Relaxed structures from a DFT study of CCHCHCHCC adsorbed on Si-terminated tetragonal WSi2(112)

They can include metastable forms and reference structures, such as a clean host or a free molecule. Learned potentials proposed many of the starting structures, and made any amorphous part.

A slab (C6H3Si60W24), relaxed in rev-vdW-DF2 with the first 48 atoms held:
93
Lattice="12.8777 0 0 -3.2607 9.6582 0 0 0 25" pbc="T T F"
Si 3.079 3.092 6
Si 9.518 3.092 6
Si -0.154 6.311 6
Si 6.285 6.311 6
Si 3.051 9.531 6
Si 9.49 9.531 6
Si 5.51 2.3 6.67
Si 11.949 2.3 6.67
Si 2.276 5.519 6.67
Si 8.715 5.519 6.67
Si -0.957 8.739 6.67
Si 5.482 8.739 6.67
W 1.479 1.485 7.322
W 7.918 1.485 7.322
W 4.685 4.705 7.322
W 11.124 4.705 7.322
W 1.451 7.924 7.322
W 7.89 7.924 7.322
Si 3.887 0.671 7.973
Si 10.326 0.671 7.973
Si 0.654 3.89 7.973
Si 7.093 3.89 7.973
Si 3.86 7.109 7.973
Si 10.299 7.109 7.973
Si 3.085 3.098 8.643
Si 9.524 3.098 8.643
Si -0.148 6.317 8.643
Si 6.29 6.317 8.643
Si 3.057 9.537 8.643
Si 9.496 9.537 8.643
W 5.493 2.283 9.294
W 11.932 2.283 9.294
W 2.26 5.503 9.294
W 8.699 5.503 9.294
W -0.973 8.722 9.294
W 5.465 8.722 9.294
Si 1.462 1.468 9.946
Si 7.901 1.468 9.946
Si 4.668 4.688 9.946
Si 11.107 4.688 9.946
Si 1.435 7.907 9.946
Si 7.874 7.907 9.946
Si 3.893 0.676 10.616
Si 10.332 0.676 10.616
Si 0.66 3.896 10.616
Si 7.099 3.896 10.616
Si 3.866 7.115 10.616
Si 10.304 7.115 10.616
W 3.086 3.106 11.308
W 9.508 3.085 11.276
W -0.152 6.317 11.294
W 6.284 6.318 11.287
W 3.062 9.526 11.32
W 9.483 9.515 11.268
Si 5.493 2.31 11.911
Si 11.931 2.292 11.865
Si 2.268 5.511 11.894
Si 8.714 5.517 11.879
Si -0.957 8.72 11.88
Si 5.463 8.726 11.93
Si 4.684 4.746 12.646
Si 1.404 1.432 12.695
Si 7.926 1.484 12.729
Si 7.907 7.904 12.657
Si 11.102 4.68 12.753
Si 1.429 7.918 12.771
W 0.672 3.887 13.148
W 3.891 0.71 13.184
W 10.359 0.696 13.17
W 7.124 3.935 13.168
W 3.872 7.096 13.243
W 10.326 7.138 13.201
Si 6.22 0.051 13.936
Si 2.893 2.953 13.932
Si 9.511 3.07 13.89
Si -0.182 6.31 13.909
Si 6.249 6.282 13.93
Si 9.429 9.511 13.894
Si 11.974 2.372 14.361
Si 8.794 5.502 14.376
Si -1.063 8.952 14.38
Si 5.492 2.526 14.487
Si 2.096 5.596 14.467
Si 5.845 8.64 14.502
C 4.031 8.607 14.989
C 4.112 3.471 15.308
C 3.521 7.413 15.481
C 3.819 4.318 16.317
C 2.657 5.29 16.278
C 3.13 6.699 16.542
H 1.832 4.984 16.947
H 4.484 4.394 17.191
H 3.135 7.126 17.552

A slab (C6H3Si60W24), relaxed in rev-vdW-DF2 with the first 48 atoms held:
93
Lattice="12.8777 0 0 -3.2607 9.6582 0 0 0 25" pbc="T T F"
Si 3.079 3.092 6
Si 9.518 3.092 6
Si -0.154 6.311 6
Si 6.285 6.311 6
Si 3.051 9.531 6
Si 9.49 9.531 6
Si 5.51 2.3 6.67
Si 11.949 2.3 6.67
Si 2.276 5.519 6.67
Si 8.715 5.519 6.67
Si -0.957 8.739 6.67
Si 5.482 8.739 6.67
W 1.479 1.485 7.322
W 7.918 1.485 7.322
W 4.685 4.705 7.322
W 11.124 4.705 7.322
W 1.451 7.924 7.322
W 7.89 7.924 7.322
Si 3.887 0.671 7.973
Si 10.326 0.671 7.973
Si 0.654 3.89 7.973
Si 7.093 3.89 7.973
Si 3.86 7.109 7.973
Si 10.299 7.109 7.973
Si 3.085 3.098 8.643
Si 9.524 3.098 8.643
Si -0.148 6.317 8.643
Si 6.29 6.317 8.643
Si 3.057 9.537 8.643
Si 9.496 9.537 8.643
W 5.493 2.283 9.294
W 11.932 2.283 9.294
W 2.26 5.503 9.294
W 8.699 5.503 9.294
W -0.973 8.722 9.294
W 5.465 8.722 9.294
Si 1.462 1.468 9.946
Si 7.901 1.468 9.946
Si 4.668 4.688 9.946
Si 11.107 4.688 9.946
Si 1.435 7.907 9.946
Si 7.874 7.907 9.946
Si 3.893 0.676 10.616
Si 10.332 0.676 10.616
Si 0.66 3.896 10.616
Si 7.099 3.896 10.616
Si 3.866 7.115 10.616
Si 10.304 7.115 10.616
W 3.08 3.086 11.285
W 9.527 3.092 11.28
W -0.157 6.313 11.28
W 6.282 6.304 11.308
W 3.05 9.534 11.299
W 9.489 9.53 11.274
Si 5.501 2.283 11.905
Si 11.952 2.294 11.874
Si 2.274 5.513 11.891
Si 8.704 5.523 11.923
Si -0.965 8.731 11.887
Si 5.482 8.732 11.896
Si 1.459 1.452 12.717
Si 7.939 1.494 12.696
Si 4.664 4.715 12.666
Si 11.141 4.693 12.677
Si 1.397 7.898 12.779
Si 7.85 7.88 12.807
W 7.179 3.865 13.146
W 3.904 0.686 13.234
W 10.352 0.727 13.17
W 0.694 3.918 13.193
W 3.872 7.127 13.184
W 10.302 7.13 13.209
Si 3.145 9.483 13.838
Si 3.01 3.074 13.89
Si 9.547 3.093 13.894
Si -0.219 6.299 13.9
Si 9.442 9.519 13.888
Si 6.16 6.408 14.008
Si 12.028 2.312 14.388
Si 5.285 2.812 14.438
Si 2.155 5.733 14.42
Si 5.629 8.757 14.431
Si -1.048 8.87 14.385
Si 8.918 5.392 14.54
C 5.448 1.04 14.972
C 7.074 5.135 15.01
C 6.599 3.819 15.422
C 5.906 0.856 16.313
C 7.083 3.082 16.537
H 2.471 9.56 16.829
C 6.699 1.799 16.98
H 7.745 3.637 17.216
H 7.084 1.502 17.959
